Relaxed structures: amorphous B48H46N6 at 1.757 g/cm³

A learned potential made each cell by melting and quenching, and DFT then relaxed it at 0 K.

A cell of the glass, at a fixed density (B71H68N9), relaxed in r2SCAN+rVV10:
148
Lattice="9.688 0 0 0 9.688 0 0 0 9.688" pbc="T T T"
B 5.384 3.512 0.019
H 8.652 9.342 0.089
B 6.942 4.198 0.201
B 9.561 8.607 0.213
H 4.947 0.874 0.281
B 9.135 7.003 0.285
H 8.003 6.802 0.511
H 9.092 3.068 0.72
H 0.987 1.611 0.773
H 3.129 3.351 0.789
B 5.364 1.822 0.853
H 5.835 7.31 0.882
N 6.258 8.236 0.915
B 7.936 3.097 0.984
B 2.695 8.632 1.038
H 7.61 0.601 1.101
H 5.068 5.753 1.127
B 4.23 3.247 1.191
H 5.548 8.887 1.238
B 1.137 9.253 1.196
B 7.093 1.635 1.304
B 5.518 4.677 1.304
H 3.569 9.394 1.28
B 1.559 5.435 1.417
B 9.597 5.9 1.497
N 1.217 1.03 1.593
B 2.717 6.858 1.587
H 2.204 1.245 1.784
H 1.995 4.431 1.812
B 9.687 7.927 1.824
H 7.49 8.218 1.83
B 7.371 4.475 1.885
H 8.884 1.334 2.143
H 0.176 3.521 2.085
H 3.69 6.599 2.211
N 8.557 5.273 2.251
B 4.453 2.124 2.442
B 1.686 8.205 2.404
B 1.13 6.638 2.541
N 8.396 8.36 2.509
B 6.039 1.474 2.575
B 0.217 1.505 2.671
B 7.232 2.858 2.748
H 8.343 9.362 2.676
H 3.564 1.429 2.765
B 4.478 3.843 2.836
N 0.555 2.987 2.871
H 1.555 3.172 2.927
B 6.085 4.469 2.96
H 6.169 0.407 3.088
H 5.801 7.822 3.125
H 3.561 4.435 3.304
H 8.709 5.294 3.251
H 8.209 7.865 3.383
H 2.014 8.741 3.409
B 5.6 2.821 3.543
H 8.016 2.688 3.615
H 0.142 3.382 3.719
H 0.987 6.281 3.666
H 2.509 0.962 3.922
H 0.315 9.526 4.037
N 0.059 0.828 4.062
H 2.751 7.162 4.051
H 4.283 9.489 4.104
B 5.947 5.62 4.182
B 5.972 7.288 4.171
H 8.737 0.856 4.296
H 8.51 6.595 4.256
H 2.065 3.71 4.562
H 5.519 0.495 4.843
H 5.779 2.559 4.752
H 0.711 8.137 4.81
H 7.322 9.233 4.791
H 2.487 5.785 4.885
B 7.526 6.608 4.915
N 3.007 6.666 4.902
B 4.651 3.33 5.005
N 4.702 9.596 5.031
B 2.437 1.265 5.055
B 4.552 6.423 5.113
H 9.319 3.791 5.221
H 7.471 3.892 5.176
B 0.718 1.411 5.314
B 6.897 8.234 5.264
B 1.915 2.913 5.439
B 5.23 4.807 5.494
B 6.918 4.892 5.462
B 5.237 8.246 5.542
B 3.557 2.37 5.765
B 3.724 0.639 5.932
B 0.25 3.034 5.893
B 1.084 8.364 5.913
N 7.743 1.445 6.158
B 2.652 7.524 6.255
B 2.226 9.59 6.285
H 7.244 2.297 6.403
B 9.158 1.589 6.531
B 7.831 5.802 6.493
H 0.626 6.05 6.472
B 7.891 7.522 6.462
H 7.271 0.679 6.624
B 4.344 7.401 6.648
B 0.547 0.219 6.731
B 4.495 5.74 6.777
H 8.785 5.222 6.85
B 9.364 8.181 6.901
B 1.395 3.654 6.973
H 1.56 4.802 7.031
B 6.175 5.097 7.02
B 1.02 7.021 6.988
B 6.257 8.181 6.989
H 3.47 5.252 7.067
B 4.174 1.728 7.234
B 2.953 2.938 7.418
H 5.309 1.92 7.501
B 3.434 0.214 7.595
B 9.668 2.884 7.595
H 6.319 4.123 7.647
H 6.249 9.186 7.64
B 7.038 6.797 7.71
H 3.505 3.868 7.832
B 5.454 6.481 7.909
H 9.246 8.748 8.041
B 1.777 0.273 8.058
B 0.283 1.285 8.119
H 4.103 9.105 8.13
H 8.816 3.467 8.154
B 1.501 2.613 8.387
B 2.932 1.554 8.485
B 1.785 6.927 8.517
B 0.269 7.669 8.51
H 7.08 1.978 8.551
H 4.808 3.765 8.733
H 7.591 6.832 8.742
H 0.2 4.838 8.925
H 9.27 1.023 9.018
H 5.146 6.311 9.023
H 7.418 4.967 9.148
H 4.092 7.717 9.196
B 1.628 8.723 9.225
H 3.113 5 9.274
H 1.464 3.133 9.459
H 3.21 1.537 9.617
B 6.796 2.517 9.563
B 0.673 5.678 9.586
B 3.013 7.493 9.578
H 6.47 8.499 9.644
B 2.427 5.878 9.654

A cell of the glass, at a fixed density (B71H68N9), relaxed in r2SCAN+rVV10:
148
Lattice="9.688 0 0 0 9.688 0 0 0 9.688" pbc="T T T"
B 4.263 4.251 0.08
B 8.681 9.593 0.116
B 5.342 2.94 0.18
N 0.207 8.777 0.214
B 4.951 1.3 0.504
H 3.316 9.662 0.503
H 2.841 1.538 0.579
B 0.643 5.846 0.554
H 9.222 6.235 0.682
B 7.081 8.929 0.66
B 1.249 4.251 0.919
B 3.939 7.035 0.871
N 3.526 0.87 0.958
B 2.105 6.983 0.995
H 6.87 7.823 1.016
B 8.667 1.692 1.098
B 7.188 3.017 1.055
H 7.244 5.1 1.086
B 4.406 5.462 1.207
H 4.652 7.916 1.189
H 8.678 4.409 1.287
H 0.679 3.365 1.425
B 3.001 4.402 1.419
B 0.664 8.213 1.387
B 6.131 0.435 1.513
N 7.706 4.35 1.605
H 1.965 8.084 1.568
B 7.89 0.202 1.724
B 5.743 2.179 1.735
H 9.611 1.935 1.761
B 1.564 5.544 1.941
H 7.988 6.956 2
B 3.172 6.045 2.132
H 5.497 9.355 2.112
B 7.303 1.687 2.204
H 3.054 3.518 2.17
H 1.028 9.607 2.171
H 0.066 7.849 2.311
H 5.513 5.515 2.421
B 3.31 0.74 2.5
H 4.582 3.667 2.641
H 1.518 2.577 2.726
H 8.336 9.341 2.67
H 3.645 7.987 2.811
N 4.958 2.764 2.931
B 1.832 0.125 3.036
B 7.722 4.786 3.06
B 7.831 6.472 3.052
B 2.15 1.785 3.309
H 7.497 1.933 3.347
N 0.919 5.575 3.319
H 3.339 6.217 3.292
B 3.292 8.948 3.336
B 6.328 5.671 3.414
B 3.881 1.892 3.618
H 6.112 8.126 3.648
H 5.655 2.976 3.652
H 5.668 0.196 3.8
B 4.506 0.352 3.815
B 9.133 5.584 3.762
H 1.301 6.429 3.757
H 1.41 4.829 3.877
H 9.206 8.153 3.934
H 9.553 1.004 4.058
H 9.108 3.061 4.083
H 3.374 4.313 4.121
B 6.659 7.258 4.227
B 8.556 7.26 4.338
H 1.438 7.708 4.273
B 1.008 0.837 4.359
B 8.543 4.064 4.372
B 1.953 8.761 4.46
B 6.775 4.348 4.604
H 6.113 3.391 4.796
N 2.77 3.931 4.837
B 2.759 2.454 4.897
B 5.719 5.826 4.943
H 4.545 5.649 4.952
H 4.542 8.053 5.015
B 3.815 8.966 4.973
B 4.286 1.329 5.279
B 9.341 5.106 5.497
H 5.345 1.785 5.589
B 7.663 7.867 5.629
H 3.026 4.363 5.718
H 0.771 4.815 5.656
H 7.761 9.034 5.722
B 1.1 9.539 5.804
B 1.441 1.557 5.935
H 7.288 2.088 5.95
H 3.625 6.854 5.926
H 0.02 9.135 5.914
B 7.92 4.087 5.971
H 2.027 6.592 6.011
B 8.997 6.803 6.031
B 6.184 7.006 6.028
H 8.871 2.259 6.224
B 2.57 8.631 6.159
H 0.679 2.365 6.355
B 6.667 5.322 6.433
H 0.292 7.315 6.408
B 3.754 0.12 6.525
B 3.062 1.716 6.46
N 7.95 2.621 6.524
N 2.796 7.07 6.49
H 6.366 0.364 6.693
H 5.328 7.512 6.667
H 1.749 4.3 6.84
B 8.411 5.397 6.888
B 7.554 6.866 6.985
B 2.132 0.38 7.07
H 5.905 4.801 7.143
H 3.322 2.556 7.224
H 4.289 4.188 7.304
H 4.591 9.466 7.256
H 9.09 9.658 7.269
H 4.925 2.021 7.704
B 6.72 0.564 7.797
B 1.985 4.795 7.869
B 2.935 6.277 7.859
B 7.747 2.025 7.97
H 8.84 5.12 7.955
B 8.388 0.391 8.099
H 1.861 0.366 8.216
B 3.715 4.739 8.175
H 0.695 7.123 8.195
N 7.532 7.439 8.383
B 5.64 1.787 8.597
H 6.739 4.265 8.57
H 5.412 6.432 8.685
B 7.303 8.928 8.718
B 1.458 6.425 8.758
H 8.442 7.236 8.821
H 0.657 1.646 8.935
H 6.847 6.916 8.937
H 2.989 8.451 8.858
B 6.771 3.168 9.005
H 4.917 9.002 9.041
B 9.192 1.476 9.1
H 2.431 2.647 9.141
B 0.985 4.724 9.087
B 4.377 6.081 9.124
H 0.86 8.889 9.137
H 9.058 3.768 9.24
B 2.951 7.319 9.205
B 5.831 0.035 9.253
B 8.334 2.832 9.406
B 2.51 3.813 9.359

A cell of the glass, at a fixed density (B71H68N9), relaxed in r2SCAN+rVV10:
148
Lattice="9.688 0 0 0 9.688 0 0 0 9.688" pbc="T T T"
B 2.75 4.875 0.023
H 6.478 7.185 0.04
H 2.666 0.55 0.105
H 5.039 2.46 0.179
H 8.709 5.049 0.278
B 8.943 2.667 0.399
H 7.039 4.092 0.394
B 1.787 6.195 0.436
H 2.767 8.587 0.426
B 5.911 1.925 0.74
H 8.856 7.752 0.72
B 7.343 3.01 0.759
B 3.769 6.365 0.761
H 2.977 2.327 0.89
H 5.271 4.261 0.943
N 6.906 7.486 0.91
N 0.023 8.294 0.911
H 4.295 9.591 0.948
B 2.942 3.492 0.965
B 4.167 4.614 1.096
H 8.095 6.35 1.146
B 2.626 7.641 1.086
B 6.896 8.973 1.073
B 5.385 0.284 1.173
N 8.744 5.5 1.196
B 1.7 4.574 1.303
B 9.044 9.665 1.273
B 0.093 1.624 1.512
B 1.015 7.35 1.536
B 0.486 5.698 1.643
H 1.237 1.859 1.721
H 6.353 7.06 1.652
H 8.293 4.825 1.822
B 8.483 2.657 2.128
B 6.683 2.664 2.247
B 3.727 7.223 2.332
B 5.572 1.428 2.432
B 4.233 5.674 2.407
B 3.112 4.332 2.518
B 7.893 9.422 2.57
B 6.209 9.541 2.615
H 6.296 3.659 2.748
H 4.517 7.993 2.723
H 1.91 0.073 2.811
H 8.871 3.522 2.834
B 2.143 7.719 2.761
B 8.949 1.048 2.888
B 1.332 4.852 2.908
H 4.569 1.762 2.959
H 5.367 5.578 3.017
B 0.93 6.541 3.062
H 8.268 8.451 3.133
B 7.136 1.196 3.261
H 3.264 3.482 3.309
B 2.749 6.074 3.419
H 5.72 8.806 3.38
N 2.115 9.033 3.504
H 6.908 7.505 3.614
H 0.946 4.082 3.699
H 8.376 5.035 3.687
H 0.093 6.886 3.804
H 3.121 9.28 3.825
H 2.436 1.888 3.868
H 4.896 3.227 4.073
B 0.128 1.068 4.403
H 7.027 1.303 4.429
H 4.534 1.173 4.476
B 5.913 5.451 4.48
B 7.704 5.381 4.584
B 6.917 6.881 4.589
B 1.781 1.512 4.787
N 3.049 5.84 4.793
B 1.342 9.464 4.791
H 7.502 3.103 4.859
B 5.192 3.946 4.943
H 8.355 8.86 4.919
N 4.177 0.376 4.986
H 0.264 3.512 5.199
H 4.644 7.727 5.151
H 2.482 4.128 5.303
B 4.372 5.461 5.309
H 0.577 6.493 5.307
B 6.937 3.978 5.405
B 9.243 9.455 5.372
H 4.961 9.588 5.415
B 0.498 2.391 5.464
H 2.552 6.403 5.468
B 5.374 6.907 5.576
B 8.219 6.6 5.761
B 3.038 0.614 5.875
B 8.932 1.32 5.93
H 7.814 1.654 6.04
N 0.044 6.981 6.027
H 2.86 7.738 5.953
B 6.819 7.626 6.123
B 0.594 8.433 6.132
H 6.804 8.812 6.07
N 2.746 3.69 6.2
B 8.096 4.983 6.236
B 2.218 8.673 6.23
B 2.135 2.274 6.325
H 5.776 2.004 6.421
B 5.707 3.182 6.393
B 4.225 4.114 6.35
H 9.165 4.549 6.468
H 2.192 4.25 6.856
H 0.299 6.477 6.883
B 9.371 0.028 7.138
B 4.598 5.752 7.08
B 0.252 2.043 7.181
B 6.916 4.207 7.286
B 7.475 6.262 7.324
B 5.86 7.019 7.356
B 3.127 9.41 7.429
B 3.213 1.408 7.497
H 3.656 6.292 7.527
H 7.343 9.141 7.543
H 9.297 2.916 7.634
H 1.937 6.298 7.624
B 5.231 4.14 7.737
H 4.093 8.783 7.677
H 4.231 1.91 7.771
B 1.361 8.968 7.772
H 7.65 3.678 8.014
N 8.236 9.096 8.039
H 7.441 1.998 8.117
B 1.753 2.068 8.05
B 6.052 5.555 8.108
H 5.579 7.875 8.123
H 8.394 8.088 8.127
H 8.269 6.489 8.204
B 0.659 0.824 8.393
H 0.588 4.96 8.359
H 1.145 7.988 8.408
H 5.774 0.177 8.494
H 2.541 4.697 8.463
B 1.555 5.649 8.536
B 2.299 0.587 8.68
H 1.733 3.018 8.721
H 4.881 3.598 8.706
B 7.603 1.747 9.246
H 6.103 5.602 9.281
B 7.96 0.083 9.424
B 6.345 0.442 9.501
H 9.567 3.509 9.523
B 9.29 1.07 9.648
H 4.469 6.776 9.594
H 0.452 8.468 9.679
